Relaxed crystal structures

Ti4Hg2Zn3 (I4/mmm), relaxed in r2SCAN:
{"group": "I4/mmm", "cell": {"a": 2.896, "c": 36.11}, "sites": [["Zn", "2a", 0, 0, 0], ["Ti", "4e", 0, 0, 0.4485], ["Zn", "4e", 0, 0, 0.1039], ["Ti", "4e", 0, 0, 0.3451], ["Hg", "4e", 0, 0, 0.2151]]}

Ti3Cu2Hg2Zn2 (I4/mmm), relaxed in r2SCAN:
{"group": "I4/mmm", "cell": {"a": 2.879, "c": 35.273}, "sites": [["Ti", "2a", 0, 0, 0], ["Zn", "4e", 0, 0, 0.4462], ["Ti", "4e", 0, 0, 0.1073], ["Cu", "4e", 0, 0, 0.3425], ["Hg", "4e", 0, 0, 0.212]]}

Ti4Hg4Zn3 (I4/mmm), relaxed in r2SCAN:
{"group": "I4/mmm", "cell": {"a": 2.931, "c": 47.122}, "sites": [["Zn", "2a", 0, 0, 0], ["Ti", "4e", 0, 0, 0.4612], ["Zn", "4e", 0, 0, 0.0781], ["Ti", "4e", 0, 0, 0.3835], ["Hg", "4e", 0, 0, 0.1618], ["Hg", "4e", 0, 0, 0.2797]]}
